Relaxed structures from a DFT study of interstitial H in amorphous In-Ga-Zn oxide (In:Ga:Zn = 2:3:1)

They can include metastable forms and reference structures, such as a clean host or a free molecule. Learned potentials proposed many of the starting structures, and made any amorphous part.

A periodic cell (Ga36HIn24O102Zn12, charge -1), relaxed in r2SCAN:
175
Lattice="12.9819 0 0 0 12.9819 0 0 0 12.9819" pbc="T T T"
In 10.665 0.163 0.005
O 10.504 10.729 0.012
O 0.367 9.508 0.163
Ga 8.635 4.737 0.316
Ga 2.906 3.241 0.502
O 2.264 12.081 0.537
O 7.1 3.806 0.79
O 3.545 9.039 0.781
O 7.05 10.824 0.892
Ga 0.352 6.063 1.024
O 6.568 7.932 1.04
Ga 8.856 10.556 0.988
In 1.123 0.82 1.101
O 12.816 2.514 1.099
O 11.705 7.141 1.089
O 1.762 4.614 1.151
O 4.326 4.216 1.335
O 10.101 4.202 1.299
In 11.455 9.19 1.283
In 6.784 12.882 1.301
Ga 3.219 5.812 1.351
O 9.311 8.791 1.42
In 3.84 11.05 1.47
Zn 1.641 9.037 1.665
O 2.906 1.904 1.84
Ga 4.96 8.319 1.816
O 10.395 1.054 1.95
O 1.677 7.121 1.882
Ga 5.883 3.932 2.194
Ga 7.967 7.816 2.249
O 4.887 12.664 2.198
H 12.474 11.685 2.301
Ga 9.932 2.775 2.45
O 8.476 6.061 2.546
O 4.323 6.768 2.502
Ga 12.888 3.465 2.622
O 12.58 5.263 2.612
In 10.623 6.133 2.567
O 9.727 11.105 2.614
Ga 4.234 1.244 2.904
O 12.813 9.396 2.924
O 4.996 9.804 2.902
O 7.987 0.311 3.028
O 5.809 2.231 2.999
O 2.395 10.426 3.027
O 1.218 0.149 3.11
Ga 9.786 12.821 3.187
Ga 0.71 11.293 3.282
O 8.4 3.079 3.482
O 6.176 4.991 3.641
O 11.31 3.057 3.682
Zn 1.496 7.088 3.821
O 7.865 8.743 3.838
O 10.677 7.88 3.945
O 1.034 2.972 3.989
Ga 7.212 1.614 4.099
Ga 8.001 4.851 4.106
Zn 9.447 9.813 4.053
O 2.439 5.489 4.329
Ga 3.846 9.837 4.337
Ga 1.682 1.31 4.409
In 4.433 6.202 4.496
O 3.524 1.266 4.621
O 9.853 5.345 4.61
Ga 12.119 8.903 4.579
O 3.223 8.126 4.736
O 10.575 0.055 4.848
O 6.067 0.213 4.873
Ga 11.128 4.133 5.171
Ga 1.343 4.355 5.189
O 0.583 11.041 5.175
O 0.414 7.818 5.292
O 6.048 7.289 5.426
O 10.918 10.125 5.395
Zn 9.895 7.095 5.548
Ga 7.114 8.796 5.537
O 5.653 10.084 5.525
O 12.65 4.976 5.738
Ga 6.662 11.709 5.738
Zn 11.969 11.947 5.675
O 8.185 10.692 5.753
O 0.957 0.573 5.93
O 7.842 1.888 5.888
O 7.526 4.681 5.993
O 3.124 10.614 5.981
In 9.762 1.285 6.293
In 4.778 0.988 6.359
O 4.62 5.242 6.388
In 2.084 8.505 6.436
Ga 1.846 11.954 6.401
O 10.505 3.185 6.616
O 2.066 3.454 6.586
Ga 6.334 5.937 6.612
O 8.499 7.989 6.608
Ga 7.304 3.182 7.143
In 9.761 10.718 7.136
O 10.86 7.147 7.278
O 3.107 0.345 7.409
O 1.827 6.425 7.383
O 5.841 12.22 7.356
O 5.576 2.516 7.52
In 12.707 6.311 7.513
In 4.729 10.243 7.485
In 1.425 1.825 7.692
O 9.463 12.769 7.655
O 12.304 1.502 7.849
In 3.192 4.843 7.788
O 11.736 11.399 7.808
O 3.683 8.46 7.998
O 0.75 8.869 8.017
Ga 11.462 3.128 8.242
O 1.453 11.619 8.198
O 6.568 6.285 8.338
Ga 9.377 7.684 8.259
O 6.388 9.22 8.316
O 8.127 3.584 8.687
O 12.394 4.579 8.709
Ga 0.128 10.449 8.675
O 9.486 9.524 8.876
In 11.086 0.156 8.982
O 2.93 3.253 9.078
In 2.161 7.58 9.229
O 4.13 11.223 9.222
Ga 2.742 12.682 9.242
O 10.383 2.143 9.346
Zn 4.766 2.56 9.324
In 5.356 7.651 9.331
Zn 5.72 12.513 9.312
O 3.727 6.124 9.644
Zn 7.566 9.849 9.611
O 1.562 1.136 9.665
O 9.071 6.644 9.74
O 0.234 6.831 9.704
In 7.449 5.145 9.856
O 4.408 0.761 10.088
O 7.058 11.637 10.388
O 5.671 3.866 10.525
O 12.55 10.302 10.466
Ga 12.822 5.214 10.63
O 10.06 12.195 10.608
Ga 9.325 2.623 10.716
Ga 2.034 2.693 10.72
O 7.832 1.473 10.753
Ga 3.671 10.39 10.834
O 2.252 8.9 10.907
O 2.369 11.78 10.9
O 6.158 6.447 11.025
O 4.984 9.022 10.987
In 10.26 10.03 10.957
O 0.425 3.527 11.1
Ga 8.311 12.745 11.124
Ga 4.422 5.233 11.223
Ga 10.11 6.534 11.335
O 11.122 5.013 11.356
O 11 8.145 11.374
In 0.119 8.203 11.448
O 8.06 9.325 11.445
O 8.383 4.007 11.505
O 3.312 3.797 11.714
In 6.577 2.699 12.006
In 3.811 0.255 12.149
O 10.435 2.044 12.1
Zn 3.61 8.059 12.101
Zn 6.393 10.377 12.055
In 0.748 11.314 12.104
O 0.572 6.294 12.178
Zn 7.265 7.59 12.183
O 4.637 11.282 12.306
O 2.271 1.669 12.356
Zn 11.984 3.125 12.388
O 3.86 6.321 12.645
O 8.806 6.439 12.65
O 12.664 12.935 12.72
O 5.66 1.107 12.913
O 8.578 12.724 12.969

A periodic cell (Ga36HIn24O102Zn12, charge -1), relaxed in HSE06:
175
Lattice="12.9819 0 0 0 12.9819 0 0 0 12.9819" pbc="T T T"
O 0.384 9.486 0.175
Ga 8.65 4.715 0.272
Ga 2.917 3.257 0.501
O 2.279 12.058 0.532
O 7.107 3.804 0.764
O 3.575 9.046 0.784
O 7.028 10.81 0.837
Ga 8.835 10.556 0.942
Ga 0.375 6.069 1.044
In 1.17 0.82 1.066
O 12.851 2.494 1.087
O 1.793 4.643 1.14
O 11.733 7.159 1.147
O 6.58 7.913 1.061
In 11.439 9.178 1.219
In 6.751 12.853 1.233
O 4.343 4.22 1.328
O 10.09 4.199 1.286
Ga 3.252 5.818 1.34
O 9.31 8.807 1.437
In 3.841 11.048 1.484
Zn 1.669 9.041 1.645
O 2.888 1.927 1.848
Ga 4.976 8.326 1.829
O 10.344 1.087 1.905
O 1.676 7.139 1.903
Ga 5.902 3.947 2.18
O 4.871 12.684 2.156
Ga 7.979 7.821 2.265
Ga 9.905 2.795 2.453
O 4.307 6.787 2.516
Ga 12.872 3.431 2.617
O 12.571 5.222 2.575
O 8.517 6.089 2.585
In 10.643 6.13 2.582
O 9.622 11.157 2.577
O 7.891 0.389 2.92
Ga 4.232 1.254 2.882
O 12.752 9.651 2.869
O 4.997 9.812 2.906
O 1.279 0.049 3.044
O 5.76 2.283 3.041
O 2.411 10.379 3.055
Ga 9.66 12.878 3.117
H 12.127 11.982 3.312
Ga 0.783 11.26 3.436
O 8.38 3.102 3.476
O 6.194 5.029 3.606
O 11.302 3.05 3.666
Zn 1.594 7.087 3.841
O 7.879 8.752 3.85
O 10.734 7.902 3.932
O 1.028 2.926 3.974
Zn 9.445 9.832 3.999
Ga 7.17 1.63 4.084
Ga 8.011 4.872 4.106
O 2.473 5.456 4.345
Ga 1.686 1.255 4.359
Ga 3.903 9.813 4.383
In 4.466 6.19 4.501
Ga 12.142 8.972 4.532
O 3.519 1.218 4.591
O 9.888 5.337 4.616
O 10.297 0.141 4.822
O 3.262 8.112 4.78
O 6.09 0.184 4.884
Zn 11.85 11.986 5.022
Ga 11.147 4.111 5.169
Ga 1.358 4.316 5.17
O 0.461 7.908 5.201
O 10.9 10.174 5.342
O 0.563 10.988 5.304
O 6.057 7.319 5.414
Zn 9.953 7.098 5.537
O 5.646 10.08 5.53
Ga 7.151 8.805 5.561
O 12.673 4.957 5.727
O 8.169 10.636 5.841
Ga 6.669 11.685 5.768
O 0.967 0.573 5.891
O 7.771 1.941 5.866
O 7.508 4.719 5.973
O 3.111 10.607 6.004
In 4.754 0.942 6.336
In 9.646 1.32 6.354
O 4.651 5.278 6.405
In 2.071 8.534 6.439
Ga 1.779 11.935 6.449
O 10.555 3.142 6.605
O 2.066 3.454 6.594
Ga 6.364 6.003 6.618
O 8.501 7.893 6.601
Ga 7.196 3.222 7.1
In 9.842 10.743 7.132
O 10.916 7.169 7.27
O 3.088 0.328 7.402
O 1.812 6.428 7.379
O 5.819 12.21 7.355
O 5.5 2.505 7.468
In 12.713 6.256 7.543
In 4.712 10.232 7.491
In 1.443 1.809 7.67
O 9.47 12.764 7.654
In 3.196 4.861 7.76
O 12.361 1.502 7.945
O 3.679 8.454 8
O 0.785 8.875 8.047
O 11.649 11.295 8.083
Ga 11.475 3.101 8.25
Ga 9.406 7.663 8.239
O 1.415 11.643 8.245
O 6.364 9.217 8.315
O 6.572 6.305 8.35
O 8.029 3.581 8.64
O 12.355 4.572 8.735
Ga 0.138 10.426 8.739
O 9.476 9.493 8.849
In 11.088 0.142 8.973
O 2.953 3.314 9.081
In 2.17 7.583 9.222
O 4.112 11.219 9.22
Ga 2.741 12.685 9.244
O 10.311 2.124 9.274
Zn 4.761 2.564 9.303
In 5.354 7.654 9.335
Zn 5.717 12.493 9.308
O 3.736 6.144 9.646
Zn 7.59 9.837 9.575
O 1.624 1.174 9.656
O 9.111 6.597 9.707
O 0.265 6.812 9.717
In 7.451 5.139 9.838
O 4.426 0.76 10.077
O 7.069 11.624 10.368
O 5.678 3.859 10.53
O 12.605 10.238 10.544
O 10.073 12.182 10.62
Ga 9.347 2.58 10.715
Ga 2.066 2.717 10.709
Ga 12.841 5.219 10.656
O 7.855 1.449 10.788
Ga 3.664 10.39 10.83
O 2.275 8.893 10.909
In 10.279 10.013 10.922
O 2.364 11.786 10.904
O 6.174 6.439 11.016
O 4.995 9.031 10.98
O 0.459 3.541 11.107
Ga 8.326 12.711 11.113
Ga 4.433 5.235 11.21
Ga 10.119 6.521 11.312
O 11.148 5.013 11.386
O 11.008 8.131 11.375
In 0.13 8.199 11.447
O 8.072 9.31 11.422
O 8.409 3.98 11.474
O 3.327 3.801 11.719
O 10.519 1.999 12.029
In 6.586 2.695 11.987
Zn 6.381 10.359 12.004
In 3.826 0.248 12.118
Zn 3.636 8.064 12.101
In 0.774 11.282 12.119
O 0.563 6.31 12.2
Zn 7.278 7.581 12.187
O 4.628 11.289 12.291
O 2.304 1.666 12.351
Zn 12.01 3.143 12.393
O 3.883 6.323 12.638
O 8.816 6.419 12.627
O 5.66 1.114 12.885
O 12.648 12.795 12.905
In 10.659 0.157 12.975
O 10.495 10.693 12.969
O 8.591 12.679 12.956

A periodic cell (Ga36HIn24O102Zn12, charge -1), relaxed in r2SCAN:
175
Lattice="12.9819 0 0 0 12.9819 0 0 0 12.9819" pbc="T T T"
O 0.304 9.418 0.17
Ga 8.619 4.748 0.341
Ga 2.86 3.172 0.557
O 2.311 12.021 0.665
O 7.063 3.838 0.787
O 3.534 9.072 0.816
O 6.998 10.879 0.803
In 11.232 8.952 0.856
Ga 8.773 10.53 0.948
Ga 0.34 6.032 1.013
O 11.638 6.968 1.039
O 6.548 7.829 1.038
In 1.077 0.751 1.12
O 12.812 2.485 1.076
O 1.736 4.585 1.157
In 6.856 12.97 1.188
O 10.11 4.168 1.262
Ga 3.194 5.763 1.332
O 4.271 4.138 1.383
O 9.191 8.765 1.387
Zn 1.649 9.138 1.64
In 4.042 11.05 1.552
O 1.636 7.171 1.802
Ga 4.941 8.236 1.796
O 10.378 1.066 1.854
O 2.784 1.827 2.004
O 5.001 12.787 2.053
Ga 5.869 3.964 2.213
Ga 7.919 7.764 2.284
Ga 9.911 2.764 2.428
O 8.489 6.019 2.528
O 4.26 6.716 2.496
H 12.807 10.167 2.483
Ga 12.876 3.434 2.603
O 12.601 5.231 2.63
In 10.633 6.076 2.623
O 9.504 11.156 2.571
O 11.969 9.733 2.74
Ga 4.282 1.223 2.927
O 5.138 9.678 2.871
O 7.951 0.427 2.966
O 5.773 2.309 3.1
Ga 9.707 12.859 3.079
O 0.817 12.973 3.162
Ga 1.493 11.075 3.339
O 8.392 3.099 3.469
O 6.186 5.064 3.63
O 3.277 11.362 3.635
O 11.294 3.038 3.666
Zn 1.601 7.165 3.737
O 7.915 8.687 3.883
O 1.008 2.934 3.987
O 10.732 7.778 3.959
Zn 9.455 9.826 3.979
Ga 7.206 1.652 4.128
Ga 7.998 4.847 4.121
Ga 1.727 1.263 4.257
O 2.44 5.536 4.32
In 4.442 6.258 4.517
Ga 12.06 8.989 4.505
Ga 4.156 9.924 4.45
O 3.527 1.254 4.617
O 9.838 5.318 4.633
O 10.642 0.115 4.661
O 3.309 8.239 4.693
Zn 12.438 12.494 4.843
O 6.112 0.215 4.916
Ga 11.152 4.139 5.149
Ga 1.356 4.362 5.145
O 0.495 8.02 5.071
O 0.676 11 5.101
O 10.861 10.11 5.333
O 6.053 7.329 5.468
Zn 9.93 7.092 5.559
Ga 7.184 8.802 5.601
O 5.698 10.123 5.573
O 12.667 5.001 5.707
O 0.983 0.541 5.822
Ga 6.727 11.742 5.837
O 7.92 1.891 5.891
O 8.184 10.643 5.863
O 7.509 4.651 6.007
In 9.868 1.281 6.195
O 3.112 10.536 6.219
In 4.768 0.973 6.369
O 4.625 5.258 6.383
In 2.1 8.566 6.383
Ga 1.849 11.913 6.447
O 10.548 3.189 6.592
O 2.074 3.48 6.561
Ga 6.35 5.943 6.618
O 8.494 7.867 6.638
In 9.936 10.758 7.071
Ga 7.361 3.156 7.173
O 1.821 6.458 7.323
O 10.912 7.16 7.287
O 3.076 0.366 7.417
O 5.822 12.234 7.401
O 5.625 2.482 7.532
In 12.723 6.272 7.529
In 4.737 10.232 7.571
O 9.556 12.79 7.552
In 1.461 1.846 7.679
O 12.362 1.504 7.779
In 3.186 4.866 7.773
O 3.736 8.402 8.025
O 0.804 8.884 8.021
O 11.671 11.281 8.142
Ga 11.514 3.113 8.204
Ga 9.415 7.683 8.26
O 6.404 9.193 8.303
O 1.396 11.693 8.252
O 6.556 6.253 8.354
O 8.184 3.596 8.728
O 12.458 4.543 8.71
O 9.501 9.519 8.845
Ga 0.173 10.425 8.755
In 11.135 0.163 8.941
O 2.918 3.266 9.068
In 2.179 7.592 9.195
O 10.421 2.131 9.285
Zn 4.755 2.566 9.309
In 5.361 7.635 9.345
O 4.098 11.243 9.27
Zn 5.691 12.549 9.348
Ga 2.713 12.702 9.286
Zn 7.603 9.847 9.562
O 1.547 1.165 9.689
O 3.695 6.099 9.653
O 0.245 6.819 9.689
O 9.121 6.652 9.752
In 7.464 5.175 9.877
O 4.362 0.779 10.101
O 7.064 11.636 10.338
O 5.653 3.891 10.49
O 7.792 1.495 10.641
Ga 9.284 2.648 10.584
Ga 12.855 5.195 10.635
O 12.609 10.214 10.551
O 10.066 12.249 10.594
Ga 2.037 2.691 10.743
In 10.291 10.07 10.845
O 2.27 8.892 10.919
Ga 3.66 10.396 10.872
O 6.154 6.454 11.033
O 4.978 9.023 10.999
O 2.351 11.797 10.964
Ga 8.298 12.782 11.039
O 0.429 3.514 11.138
Ga 4.39 5.207 11.216
O 11.143 5.019 11.339
Ga 10.128 6.534 11.358
In 0.164 8.176 11.406
O 8.045 9.308 11.403
O 8.381 4.003 11.505
O 10.99 8.186 11.541
O 3.31 3.753 11.751
O 10.425 2.052 11.984
In 6.589 2.743 11.962
Zn 6.392 10.374 11.978
Zn 3.623 8.056 12.128
In 3.824 0.247 12.188
O 0.593 6.274 12.163
Zn 7.274 7.603 12.181
In 0.792 11.23 12.19
O 4.643 11.289 12.309
O 2.263 1.639 12.433
Zn 11.916 3.17 12.394
O 3.858 6.301 12.649
O 8.804 6.431 12.638
O 5.656 1.175 12.842
In 10.63 0.181 12.873
O 10.372 10.721 12.905
O 8.546 12.824 12.879
O 12.62 12.756 12.89

A periodic cell (Ga36HIn24O102Zn12, charge -1), relaxed in HSE06:
175
Lattice="12.9819 0 0 0 12.9819 0 0 0 12.9819" pbc="T T T"
O 0.29 9.427 0.158
Ga 8.623 4.728 0.301
Ga 2.864 3.18 0.561
O 2.305 12.015 0.663
O 7.063 3.834 0.762
O 3.539 9.079 0.824
O 7.012 10.89 0.789
In 11.226 8.95 0.857
Ga 8.78 10.529 0.942
Ga 0.34 6.051 1.02
In 1.101 0.743 1.12
O 12.846 2.473 1.078
O 1.748 4.6 1.149
O 11.634 6.981 1.054
O 6.55 7.832 1.059
In 6.854 12.96 1.179
O 10.083 4.175 1.268
Ga 3.205 5.766 1.324
O 4.276 4.14 1.383
O 9.189 8.77 1.382
Zn 1.634 9.144 1.627
In 4.022 11.053 1.563
O 10.368 1.084 1.843
O 1.63 7.181 1.812
Ga 4.94 8.241 1.805
O 2.787 1.833 2.01
O 4.993 12.787 2.031
Ga 5.877 3.954 2.196
Ga 7.931 7.776 2.294
Ga 9.905 2.776 2.432
O 4.244 6.727 2.504
H 12.767 10.177 2.503
Ga 12.884 3.429 2.598
O 12.584 5.214 2.595
O 8.495 6.042 2.571
In 10.629 6.061 2.617
O 9.497 11.176 2.562
O 11.943 9.721 2.741
O 7.944 0.432 2.947
Ga 4.285 1.22 2.916
O 5.127 9.685 2.873
O 5.773 2.302 3.086
Ga 9.701 12.878 3.06
O 0.835 0.019 3.169
Ga 1.485 11.085 3.367
O 8.383 3.096 3.459
O 6.179 5.05 3.614
O 3.275 11.35 3.641
O 11.301 3.038 3.651
Zn 1.638 7.186 3.749
O 7.918 8.708 3.886
O 1.019 2.955 3.985
O 10.754 7.706 3.972
Zn 9.398 9.918 4.027
Ga 7.198 1.646 4.113
Ga 7.99 4.844 4.117
Ga 1.747 1.291 4.258
O 2.441 5.545 4.347
In 4.446 6.241 4.513
Ga 12.024 8.949 4.488
Ga 4.155 9.917 4.458
O 10.635 0.129 4.643
O 3.544 1.255 4.611
O 9.829 5.279 4.649
O 3.319 8.238 4.721
Zn 12.463 12.575 4.824
O 6.125 0.202 4.924
O 0.517 8.079 5.049
Ga 11.157 4.121 5.146
O 0.679 11.068 5.123
Ga 1.349 4.373 5.157
O 10.841 10.061 5.348
O 6.061 7.305 5.45
Zn 9.928 7.057 5.567
Ga 7.181 8.778 5.595
O 5.701 10.102 5.584
O 12.658 5.004 5.708
O 0.997 0.592 5.828
Ga 6.718 11.72 5.84
O 7.912 1.9 5.871
O 8.195 10.653 5.856
O 7.476 4.649 5.993
In 9.831 1.263 6.178
O 3.107 10.543 6.231
In 4.77 0.949 6.359
O 4.609 5.269 6.39
In 2.092 8.58 6.391
Ga 1.846 11.935 6.455
O 10.606 3.119 6.57
O 2.042 3.5 6.588
Ga 6.333 5.939 6.624
O 8.494 7.864 6.639
In 9.949 10.74 7.077
Ga 7.331 3.155 7.151
O 1.796 6.466 7.338
O 10.916 7.148 7.298
O 3.081 0.365 7.411
O 5.813 12.214 7.395
O 5.614 2.455 7.508
O 9.572 12.772 7.524
In 12.71 6.242 7.55
In 4.723 10.22 7.577
In 1.48 1.849 7.691
In 3.169 4.888 7.773
O 12.403 1.49 7.872
O 3.727 8.399 8.029
O 0.825 8.909 8.036
Ga 11.517 3.087 8.213
O 11.657 11.27 8.168
Ga 9.418 7.678 8.258
O 6.38 9.196 8.328
O 1.382 11.723 8.256
O 6.536 6.259 8.355
O 8.141 3.605 8.697
O 12.421 4.538 8.721
O 9.499 9.511 8.845
Ga 0.179 10.441 8.763
In 11.115 0.156 8.933
O 2.944 3.298 9.068
In 2.172 7.602 9.196
O 10.376 2.119 9.253
Zn 4.762 2.565 9.294
O 4.086 11.237 9.269
Zn 5.691 12.526 9.342
Ga 2.719 12.7 9.29
In 5.35 7.636 9.353
Zn 7.605 9.842 9.567
O 1.605 1.189 9.694
O 3.689 6.114 9.657
O 9.113 6.643 9.741
O 0.251 6.817 9.694
In 7.455 5.169 9.857
O 4.381 0.772 10.101
O 7.071 11.638 10.343
O 5.658 3.883 10.498
Ga 9.309 2.628 10.606
Ga 12.851 5.207 10.648
O 12.612 10.217 10.555
O 10.064 12.236 10.583
O 7.817 1.489 10.665
Ga 2.071 2.709 10.743
In 10.301 10.066 10.841
O 2.261 8.885 10.922
Ga 3.651 10.395 10.874
O 6.154 6.444 11.022
O 4.962 9.022 11
O 2.341 11.789 10.965
Ga 8.308 12.77 11.05
O 0.461 3.533 11.128
Ga 4.397 5.213 11.209
O 11.144 5.029 11.339
Ga 10.122 6.534 11.343
In 0.156 8.182 11.403
O 8.033 9.3 11.404
O 8.391 3.989 11.484
O 10.988 8.183 11.521
O 3.324 3.76 11.757
In 6.594 2.734 11.948
O 10.48 2.032 11.961
Zn 6.383 10.375 11.975
Zn 3.613 8.06 12.135
In 3.842 0.248 12.175
O 0.577 6.292 12.171
Zn 7.268 7.59 12.191
In 0.787 11.234 12.193
O 4.63 11.291 12.306
O 2.297 1.64 12.44
Zn 11.982 3.128 12.379
O 3.868 6.304 12.648
O 8.802 6.416 12.626
O 5.679 1.163 12.827
In 10.64 0.181 12.881
O 10.372 10.707 12.895
O 8.567 12.823 12.884
O 12.623 12.753 12.905

A periodic cell (Ga36HIn24O102Zn12, charge -1), relaxed in r2SCAN:
175
Lattice="12.9819 0 0 0 12.9819 0 0 0 12.9819" pbc="T T T"
In 10.556 0.287 0.072
O 10.415 10.809 0.074
O 0.338 9.543 0.158
Ga 8.616 4.742 0.284
Ga 2.798 3.232 0.432
O 2.25 12.095 0.525
O 3.606 9.002 0.711
O 7.075 3.821 0.76
O 7.011 10.963 0.947
In 1.02 0.813 1.013
Ga 0.31 6.068 1.044
O 12.661 2.472 1.065
O 1.713 4.633 1.091
O 6.585 7.944 1.061
Ga 8.791 10.609 1.078
O 11.704 7.209 1.188
In 11.393 9.24 1.239
O 4.255 4.14 1.288
Ga 3.197 5.77 1.303
In 6.77 0.078 1.388
O 10.006 4.233 1.374
In 3.858 11.005 1.433
O 9.271 8.843 1.463
Zn 1.721 9.022 1.474
O 2.712 1.897 1.798
O 1.656 7.145 1.848
Ga 4.948 8.256 1.8
O 10.105 1.083 2.037
Ga 5.837 3.861 2.13
O 4.832 12.653 2.193
Ga 7.957 7.854 2.304
Ga 9.741 2.819 2.529
O 4.302 6.702 2.467
Ga 12.687 3.402 2.607
O 12.496 5.21 2.562
O 8.402 6.097 2.639
In 10.568 6.154 2.608
O 5.787 2.085 2.743
O 9.622 11.204 2.68
Ga 4.112 1.284 2.785
O 5.046 9.739 2.863
O 12.514 9.964 2.93
O 2.379 10.309 2.868
O 0.747 0.008 3.02
O 7.748 0.281 3.369
Ga 0.884 11.185 3.41
Ga 9.593 12.877 3.374
O 8.236 3.111 3.571
O 11.156 3.085 3.735
O 6.061 4.817 3.654
H 5.263 12.125 3.665
Zn 1.676 7.179 3.782
O 0.883 2.903 3.946
O 7.907 8.757 3.915
O 10.767 7.899 3.953
Ga 7.889 4.894 4.185
Zn 9.399 9.969 4.175
Ga 1.494 1.194 4.261
Ga 7.009 1.76 4.328
O 2.411 5.465 4.263
O 3.321 1.099 4.429
In 4.438 6.102 4.469
Ga 12.123 9.035 4.536
Ga 4.276 9.846 4.515
O 5.188 11.824 4.605
O 9.767 5.409 4.684
O 10.716 0.067 4.848
O 3.44 8.117 4.771
Ga 1.268 4.341 5.086
O 0.543 8.019 5.093
Ga 11.051 4.199 5.217
O 6.308 6.859 5.307
O 0.752 10.981 5.261
O 10.968 10.176 5.469
Zn 10.022 7.164 5.58
Ga 7.176 8.423 5.574
O 8.384 11.023 5.636
O 12.613 5.053 5.678
O 5.842 9.685 5.746
Ga 6.66 11.477 5.681
Zn 12.149 12.008 5.748
O 0.937 0.481 5.875
O 8.002 1.707 6.038
In 4.939 1.069 6.128
O 7.499 4.434 6.073
O 3.262 10.528 6.051
In 9.979 1.272 6.333
O 4.514 5.15 6.378
In 2.146 8.592 6.373
Ga 2.06 11.974 6.395
O 1.952 3.494 6.539
O 10.489 3.274 6.691
Ga 6.255 5.616 6.669
O 8.63 8.088 6.652
In 9.809 10.825 7.172
O 5.914 12.169 7.24
O 3.211 0.399 7.292
Ga 7.477 2.979 7.308
O 1.818 6.49 7.332
O 10.925 7.191 7.331
In 12.734 6.299 7.532
In 1.434 1.789 7.576
In 4.827 10.198 7.598
O 12.274 1.508 7.705
O 5.754 2.385 7.705
In 3.067 4.85 7.78
O 11.832 11.467 7.831
O 9.556 12.833 7.776
O 3.743 8.43 8.021
O 0.811 8.912 7.986
Ga 11.531 3.151 8.246
O 1.575 11.635 8.171
O 6.542 6.191 8.322
Ga 9.459 7.77 8.315
O 6.474 9.153 8.408
O 12.493 4.581 8.721
Ga 0.215 10.496 8.656
O 8.321 3.57 8.839
O 9.534 9.603 8.917
O 2.892 3.232 9.03
In 11.181 0.182 9.059
In 2.174 7.631 9.197
O 4.202 11.28 9.232
Zn 5.776 12.625 9.196
Ga 2.808 12.735 9.2
Zn 4.741 2.591 9.319
In 5.38 7.608 9.341
O 10.613 2.175 9.488
O 1.508 1.125 9.57
O 3.695 6.109 9.634
O 0.254 6.862 9.708
Zn 7.59 9.896 9.675
O 9.086 6.722 9.77
In 7.474 5.191 9.89
O 4.377 0.776 10.057
O 12.587 10.341 10.445
O 7.047 11.702 10.365
Ga 9.238 2.691 10.544
O 5.652 3.906 10.534
O 7.768 1.508 10.651
Ga 1.959 2.676 10.651
Ga 12.837 5.249 10.658
O 10.061 12.256 10.672
Ga 3.694 10.416 10.819
O 2.254 8.92 10.908
O 2.383 11.81 10.866
O 6.199 6.503 11.027
O 4.983 9.042 10.951
In 10.248 10.114 11.011
O 0.382 3.536 11.121
Ga 8.292 12.816 11.118
Ga 4.362 5.192 11.191
O 11.117 5.074 11.356
Ga 10.117 6.602 11.372
In 0.127 8.245 11.423
O 8.357 4.042 11.503
O 10.998 8.225 11.452
O 8.06 9.409 11.519
O 3.232 3.774 11.654
In 6.567 2.701 11.984
Zn 3.674 8.03 12.026
In 3.784 0.262 12.114
O 10.273 2.123 12.107
Zn 6.418 10.495 12.09
In 0.755 11.338 12.061
O 0.522 6.339 12.198
Zn 7.282 7.644 12.204
O 2.192 1.644 12.286
Zn 11.853 3.16 12.322
O 4.623 11.292 12.308
O 3.86 6.292 12.611
O 8.819 6.472 12.687
O 12.544 12.839 12.797
O 5.591 1.141 12.893
O 8.471 12.889 12.97
